Relaxed surfaces of Th9Te8O10 (I4/mmm)

Miller indices refer to the conventional cell with roughly a = 4.1 Å, c = 68.9 Å. A slab's termination, or an adsorbate's site, needn't be the most stable one. Unless it was free, the lattice is the bulk crystal's, which may come from another functional.

A (001) slab (10 O, 8 Te and 9 Th atoms), relaxed in r2SCAN+rVV10 with the first 17 atoms held:
27
Lattice="4.0903 0 0 0 4.0903 0 0 0 47.3406" pbc="T T F"
Te 2.045 2.045 13.42
Te 0 0 15.604
Th 2.045 2.045 17.115
O 2.045 0 18.409
O 0 2.045 18.409
Th 0 0 19.704
Te 2.045 2.045 21.212
Te 0 0 23.388
Th 2.045 2.045 24.893
O 2.045 0 26.214
O 0 2.045 26.214
Th 0 0 27.567
O 2.045 0 28.921
O 0 2.045 28.921
Th 2.045 2.045 30.242
Te 0 0 31.747
Te 2.045 2.045 33.922
Te 0 0 7.73
Th 2.045 2.045 9.331
O 2.045 0 10.617
O 0 2.045 10.617
Th 0 0 11.908
Th 0 0 35.432
O 2.045 0 36.723
O 0 2.045 36.723
Th 2.045 2.045 38.009
Te 0 0 39.61

A (001) slab (10 O, 8 Te and 9 Th atoms), relaxed in r2SCAN+rVV10 with the first 17 atoms held:
27
Lattice="4.0903 0 0 0 4.0903 0 0 0 47.3497" pbc="T T F"
O 2.045 0 13.343
O 0 2.045 13.343
Th 2.045 2.045 14.664
Te 0 0 16.169
Te 2.045 2.045 18.345
Th 0 0 19.853
O 2.045 0 21.148
O 0 2.045 21.148
Th 2.045 2.045 22.442
Te 0 0 23.953
Te 2.045 2.045 26.137
Th 0 0 27.648
O 2.045 0 28.942
O 0 2.045 28.942
Th 2.045 2.045 30.237
Te 0 0 31.747
Te 2.045 2.045 33.932
Te 0 0 7.724
Th 2.045 2.045 9.322
O 2.045 0 10.637
O 0 2.045 10.637
Th 0 0 11.988
Th 0 0 35.443
O 2.045 0 36.734
O 0 2.045 36.734
Th 2.045 2.045 38.021
Te 0 0 39.622

A (118) slab (40 O, 32 Te and 36 Th atoms), relaxed in r2SCAN+rVV10 with the first 39 atoms held:
108
Lattice="5.7846 0 0 2.8923 35.8247 0 0 0 28.0249" pbc="T T F"
O 4.338 30.1 11.935
O 7.231 30.1 11.935
Te 2.892 7.786 11.961
Th 5.785 25.821 12.003
Th 2.892 17.526 12.228
Te 2.892 35.301 12.182
Th 5.785 9.215 12.449
Th 2.892 0.904 12.669
Th 2.892 28.352 12.867
Th 5.785 19.976 13.065
Th 2.892 11.665 13.285
Th 5.785 3.354 13.505
Te 2.892 21.404 13.552
Th 5.785 30.884 13.73
Te 5.785 13.095 13.772
O 4.338 26.605 13.798
O 7.231 26.605 13.798
Te 2.892 4.784 13.993
O 4.338 18.284 14.015
O 7.231 18.284 14.015
O 1.446 9.973 14.235
O 4.338 9.973 14.235
Te 2.892 32.308 14.216
Te 5.785 23.463 14.254
O 1.446 1.662 14.455
O 4.338 1.662 14.455
Te 2.892 15.162 14.478
Te 5.785 6.852 14.698
Th 2.892 24.887 14.74
O 4.338 29.166 14.672
O 7.231 29.166 14.672
Te 5.785 34.367 14.919
Th 5.785 16.592 14.966
Th 2.892 8.281 15.186
Th 2.892 35.795 15.406
Th 5.785 27.418 15.604
Th 2.892 19.042 15.802
Th 5.785 10.731 16.022
Th 2.892 2.42 16.242
Te 5.721 14.897 7.835
Te 2.886 6.627 8.072
Th 2.844 13.683 8.207
Te 2.893 33.878 8.261
Th 5.78 5.404 8.441
Th 5.785 32.574 8.621
O 1.565 11.994 8.931
O 4.149 11.995 8.936
Te 2.744 17.095 8.864
O 4.201 20.021 8.879
Te 5.77 8.828 9.095
O 1.286 3.717 9.158
O 4.492 3.716 9.158
Te 2.891 0.524 9.309
O 4.453 30.965 9.369
O 7.118 30.966 9.369
Th 5.575 18.504 9.535
Th 2.873 10.214 9.721
Th 5.783 1.934 9.947
Th 3.039 20.992 10.407
Th 5.787 29.208 10.385
Th 5.755 12.576 10.467
Te 5.92 22.282 10.535
Th 2.89 4.278 10.696
Th 2.893 31.765 10.918
Te 2.868 14.17 11.174
O 4.476 27.569 11.22
O 7.102 27.566 11.213
O 7.216 19.234 11.253
Te 2.936 24.411 11.348
Te 5.783 5.872 11.405
O 4.332 19.202 11.382
O 1.455 10.919 11.502
O 4.308 10.921 11.501
Te 5.785 33.321 11.54
O 1.425 2.616 11.721
O 4.358 2.616 11.721
Te 5.76 16.114 11.683
Te 5.809 20.46 16.372
Th 2.893 29.867 16.449
O 4.33 25.595 16.473
O 7.255 25.593 16.477
Te 2.853 12.112 16.664
O 1.453 17.368 16.653
Te 5.784 3.828 16.849
O 1.303 8.96 16.813
O 4.476 8.963 16.817
O 4.357 17.331 16.785
Te 2.916 22.407 16.903
O 1.588 0.653 17.03
O 4.197 0.653 17.029
Te 5.786 31.346 17.062
O 4.214 28.134 17.241
O 7.372 28.129 17.239
Te 5.653 14.266 17.48
Th 5.81 23.938 17.52
Th 5.782 7.359 17.617
Th 2.749 15.576 17.619
Th 5.785 34.873 17.838
Te 2.891 6.035 17.857
Th 2.907 26.467 18.066
Te 2.893 33.581 18.114
Th 5.993 18.05 18.5
O 1.571 16.526 19.147
O 4.257 24.745 19.064
O 7.377 24.739 19.062
Te 3.041 19.484 19.191
Th 2.934 23.11 19.829
Te 5.841 21.856 20.227

A (118) slab (40 O, 32 Te and 36 Th atoms), relaxed in r2SCAN+rVV10 with the first 47 atoms held:
108
Lattice="5.7846 0 0 2.8923 35.8247 0 0 0 26.3714" pbc="T T F"
Th 2.892 9.893 11.186
Te 5.785 27.942 11.232
Th 5.785 1.597 11.411
Te 2.892 19.633 11.453
O 4.338 33.143 11.479
O 7.231 33.143 11.479
Te 5.785 11.322 11.673
O 4.338 24.822 11.696
O 7.231 24.822 11.696
Te 2.892 3.022 11.897
O 1.446 16.511 11.916
O 4.338 16.511 11.916
Te 2.892 30.001 11.935
O 1.446 8.2 12.136
O 4.338 8.2 12.136
Te 5.785 21.7 12.159
Te 2.892 13.39 12.379
Th 5.785 31.425 12.421
O 4.338 35.704 12.353
O 7.231 35.704 12.353
Te 5.785 5.081 12.6
Th 2.892 23.13 12.646
Th 5.785 14.819 12.867
Th 2.892 6.508 13.087
Th 2.892 33.957 13.285
Th 5.785 25.58 13.483
Th 2.892 17.269 13.703
Th 5.785 8.959 13.923
Te 2.892 27.008 13.97
Th 2.892 0.663 14.148
Te 5.785 18.699 14.19
O 4.338 32.209 14.216
O 7.231 32.209 14.216
Te 2.892 10.388 14.411
O 4.338 23.888 14.433
O 7.231 23.888 14.433
Te 5.785 2.088 14.634
O 1.446 15.577 14.653
O 4.338 15.577 14.653
Te 5.785 29.067 14.672
O 1.446 7.266 14.874
O 4.338 7.266 14.874
Te 2.892 20.766 14.896
Te 5.785 12.456 15.116
O 4.338 34.77 15.09
O 7.231 34.77 15.09
Th 2.892 30.491 15.158
Te 5.785 3.14 7.459
Te 2.892 28.768 8.019
Te 5.785 20.41 8.196
Th 2.892 35.708 8.164
Th 5.785 27.452 8.31
Te 2.892 12.08 8.431
Th 2.892 19.169 8.527
Th 5.785 10.87 8.757
Th 2.892 2.717 8.907
O 4.198 34.179 8.926
O 7.371 34.179 8.926
Te 5.785 31.024 9.019
O 4.483 25.814 9.06
O 7.086 25.814 9.06
O 1.591 17.506 9.289
O 4.193 17.506 9.289
Te 2.892 22.668 9.275
Te 2.892 5.923 9.504
Te 5.785 14.338 9.496
O 1.446 0.953 9.604
O 4.339 0.953 9.604
O 1.313 9.199 9.552
O 4.472 9.199 9.552
Th 2.892 32.303 9.755
Th 5.785 24.07 9.925
Th 2.892 15.785 10.141
Th 5.785 7.552 10.379
Th 2.892 26.435 10.636
Th 5.785 34.783 10.588
Th 5.785 18.145 10.849
Te 2.892 4.064 15.154
Th 5.785 22.342 15.545
Th 2.892 14.007 15.765
Th 5.785 5.605 15.96
Th 2.892 24.697 16.242
Th 5.785 33.067 16.203
Th 5.785 16.36 16.438
Th 2.892 7.95 16.667
Te 5.785 25.948 16.776
O 4.421 31.003 16.813
O 7.149 31.003 16.813
Te 2.892 17.685 17.041
Th 2.892 35.269 17.01
O 4.184 22.892 17.099
O 7.385 22.892 17.099
Te 5.785 9.385 17.254
O 1.29 14.588 17.299
O 4.495 14.588 17.299
Te 2.892 1.302 17.447
O 1.608 6.2 17.422
O 4.177 6.2 17.422
Th 5.785 29.562 17.61
O 4.316 33.863 17.603
O 7.253 33.863 17.603
Th 2.892 21.256 17.829
Te 2.892 28.007 17.752
Th 5.785 12.937 18.052
Te 5.785 19.923 18.086
Th 2.892 4.449 18.186
Te 2.892 11.667 18.336
Te 5.785 3.488 18.785

A (114) slab (40 O, 32 Te and 36 Th atoms), relaxed in r2SCAN+rVV10 with the first 38 atoms held:
108
Lattice="5.7846 0 0 2.8923 34.3951 0 0 0 27.0244" pbc="T T F"
Te 5.785 12.487 11.615
Th 5.785 29.813 11.637
Th 2.892 13.976 11.869
O 4.338 23.178 11.972
O 7.231 23.178 11.972
Th 2.892 32.449 12.087
O 1.446 7.325 12.201
O 4.338 7.325 12.201
Th 5.785 16.528 12.304
Th 2.892 0.691 12.536
Te 2.892 18.017 12.558
Te 5.785 2.174 12.79
Te 5.785 20.17 12.926
Te 2.892 4.319 13.155
Th 2.892 21.659 13.18
O 4.338 30.872 13.285
O 7.231 30.872 13.285
Th 5.785 5.806 13.409
O 1.446 15.009 13.512
O 4.338 15.009 13.512
Th 5.785 24.211 13.615
O 4.338 33.54 13.74
O 7.231 33.54 13.74
Th 2.892 8.358 13.845
Te 2.892 25.698 13.869
Te 5.785 9.847 14.099
Te 5.785 27.843 14.235
Te 2.892 12.001 14.466
Th 2.892 29.327 14.488
Th 5.785 13.489 14.72
O 4.338 22.692 14.823
O 7.231 22.692 14.823
Th 5.785 31.963 14.938
O 1.446 6.839 15.052
O 4.338 6.839 15.052
Th 2.892 16.041 15.155
Th 5.785 0.204 15.388
Te 5.785 17.53 15.409
Te 5.782 29.821 7.726
Te 2.881 26.672 7.883
Te 5.845 10.746 7.987
O 1.487 15.906 8.181
Th 5.771 25.194 8.237
O 4.21 34.048 8.315
O 7.38 34.026 8.322
Th 2.933 9.534 8.499
Te 3.041 13.033 8.623
Th 2.891 30.1 9.005
Th 5.981 14.431 9.066
O 4.469 23.772 9.216
O 7.067 23.776 9.22
Th 5.786 33.037 9.274
Th 5.788 0.894 9.492
O 1.645 7.991 9.457
O 4.199 7.989 9.45
Th 2.724 17.058 9.513
Te 5.652 18.494 9.478
Te 2.898 2.532 9.755
Te 2.847 20.742 9.91
Te 5.796 5 10.195
Th 5.764 22.095 10.352
O 4.264 31.19 10.433
O 7.302 31.19 10.434
Th 2.906 6.305 10.54
O 4.345 15.519 10.602
Th 2.879 24.612 10.712
O 1.448 15.489 10.765
Th 5.807 8.713 10.877
Te 5.777 26.35 10.996
O 4.356 33.935 11.023
O 7.21 33.934 11.027
Te 2.889 28.203 11.348
Te 2.903 10.473 11.359
Te 2.896 1.815 15.676
Te 2.881 19.544 15.665
Te 5.792 3.667 16.028
O 4.32 30.477 16.001
O 7.251 30.478 15.997
Th 5.763 21.305 16.148
Th 2.905 5.405 16.312
O 4.337 14.529 16.26
O 1.44 14.498 16.422
Th 2.878 23.712 16.485
O 4.413 33.222 16.591
O 7.159 33.223 16.59
Th 5.805 7.922 16.672
Te 5.773 25.017 16.829
Te 2.938 9.275 17.114
Te 2.886 27.485 17.27
Te 5.917 11.523 17.547
Th 3.06 12.959 17.512
Th 5.781 29.124 17.533
O 4.14 22.027 17.567
O 7.37 22.028 17.574
O 1.315 6.245 17.808
O 4.503 6.241 17.805
Th 2.891 31.376 17.751
Th 5.588 15.586 17.958
Th 5.786 34.312 18.019
Te 2.743 16.984 18.401
Th 2.852 20.483 18.526
O 4.467 30.364 18.709
O 7.082 30.386 18.703
Th 5.798 4.823 18.788
O 4.298 14.111 18.843
Te 5.724 19.272 19.037
Te 2.904 3.346 19.141
Te 5.787 0.196 19.298

A (107) slab (30 O, 24 Te and 27 Th atoms), relaxed in r2SCAN+rVV10 with the first 35 atoms held:
81
Lattice="4.0903 0 0 -2.0452 36.8037 0 0 0 28.922" pbc="T T F"
Th 2.045 16.014 12.138
Te 0 0.668 12.319
Th 0 21.605 12.279
O 0 6.05 12.371
O 2.045 22.798 12.783
Te 2.045 28.18 12.835
Th 2.045 7.243 12.875
Th 0 12.834 13.015
O 2.045 34.073 13.103
O 2.045 14.026 13.519
Te 2.045 19.418 13.576
Th 0 35.29 13.617
Th 0 4.062 13.752
Te 0 25.38 13.873
O 0 30.784 13.935
O 2.045 5.255 14.255
Te 2.045 10.647 14.312
Th 2.045 32.03 14.461
Te 0 16.61 14.61
O 0 22.003 14.667
Te 2.045 1.877 15.049
O 0 33.277 14.987
Th 2.045 23.195 15.17
Te 0 7.839 15.346
Th 0 28.771 15.305
O 0 13.231 15.403
O 2.045 29.988 15.819
Th 2.045 14.423 15.907
Th 0 20.014 16.047
O 0 4.459 16.139
Te 2.045 35.881 16.087
Th 2.045 5.652 16.643
O 2.045 21.207 16.551
Te 2.045 26.589 16.603
Th 0 11.243 16.784
Te 0 10.986 7.686
Te 0 1.941 8.386
O 0 7.605 8.753
Th 2.045 8.955 9.087
Th 0 14.245 9.42
O 2.045 35.459 9.541
O 2.045 15.102 9.681
Th 2.045 0.025 9.835
Th 0 5.764 10.044
Te 0 26.81 9.972
O 0 32.206 10.406
O 2.045 6.8 10.457
Te 2.045 12.052 10.576
Te 0 17.988 10.64
Th 2.045 33.615 10.797
O 0 23.405 11.041
Te 2.045 3.499 11.193
O 0 34.773 11.35
Th 2.045 24.846 11.399
Te 0 9.386 11.593
O 0 14.715 11.63
Th 0 30.355 11.626
O 2.045 31.461 12.101
O 2.045 32.6 16.821
O 2.045 12.542 17.292
Te 2.045 17.872 17.329
Th 0 33.706 17.296
Th 0 2.412 17.523
O 0 29.288 17.572
Te 0 23.758 17.729
O 2.045 3.853 17.881
Th 2.045 30.446 18.125
Te 2.045 9.269 18.282
Te 0 15.205 18.346
O 0 20.457 18.465
O 0 31.855 18.516
Te 2.045 0.447 18.95
Th 2.045 21.493 18.878
Th 0 27.232 19.087
O 0 12.155 19.241
O 2.045 28.602 19.381
Th 2.045 13.012 19.502
Th 0 18.302 19.835
O 2.045 19.652 20.169
Te 2.045 25.316 20.536
Te 2.045 16.271 21.236

A (105) slab (30 O, 24 Te and 27 Th atoms), relaxed in r2SCAN+rVV10 with the first 45 atoms held:
81
Lattice="4.0903 0 0 -2.0452 35.4137 0 0 0 30.5391" pbc="T T F"
Te 2.045 4.313 12.065
Th 2.045 33.051 12.188
Te 0 26.377 12.311
Te 2.045 20.417 12.649
O 0 34.347 12.578
Th 0 13.81 12.793
O 0 6.996 12.874
Th 2.045 8.236 13.248
O 2.045 15.049 13.167
Te 0 1.639 13.395
Th 0 29.9 13.374
O 0 23.102 13.459
Th 2.045 24.342 13.833
O 2.045 31.165 13.755
Te 0 17.735 13.977
Te 2.045 11.774 14.315
Th 0 5.166 14.458
O 2.045 33.756 14.537
O 2.045 6.406 14.832
Te 2.045 27.869 14.897
Th 0 35.022 14.918
Th 0 21.272 15.044
O 0 14.459 15.125
O 2.045 22.512 15.417
Th 2.045 15.698 15.499
Te 0 9.091 15.642
O 0 30.575 15.713
Te 2.045 3.132 15.981
Th 2.045 31.87 16.104
Te 0 25.195 16.227
O 0 33.166 16.495
Te 2.045 19.236 16.565
Th 0 12.629 16.709
O 0 5.815 16.79
O 2.045 13.868 17.083
Th 2.045 7.055 17.164
Te 0 0.458 17.311
Th 0 28.719 17.29
O 0 21.921 17.375
Th 2.045 23.161 17.749
O 2.045 29.984 17.671
Te 0 16.554 17.893
Te 2.045 10.592 18.231
Th 0 3.985 18.374
O 2.045 32.575 18.453
Te 0 11.373 7.702
O 0 8.114 9.121
Th 0 14.816 9.079
O 2.045 15.764 9.235
Th 2.045 9.48 9.306
Te 0 2.613 9.38
Te 0 18.849 9.826
Te 2.045 12.782 10.439
Th 0 6.404 10.602
O 2.045 34.77 10.767
O 2.045 7.497 10.887
Th 2.045 0.767 10.983
O 0 15.61 11.167
Th 0 22.439 11.304
Th 2.045 17.011 11.45
O 2.045 23.336 11.436
Te 0 10.229 11.731
O 0 31.604 11.953
O 2.045 5.411 18.601
Te 2.045 26.698 18.77
Th 0 33.787 18.754
O 0 13.635 19.103
Th 0 19.963 19.1
Th 2.045 14.528 19.239
O 2.045 21.359 19.378
O 0 29.422 19.521
Th 2.045 30.63 19.936
Te 2.045 2.155 19.996
Te 0 24.187 20.098
O 0 32.075 20.181
Te 2.045 18.114 20.713
Th 0 27.501 21.174
O 0 21.211 21.308
O 2.045 28.859 21.372
Th 2.045 22.167 21.464
Te 2.045 25.617 22.808
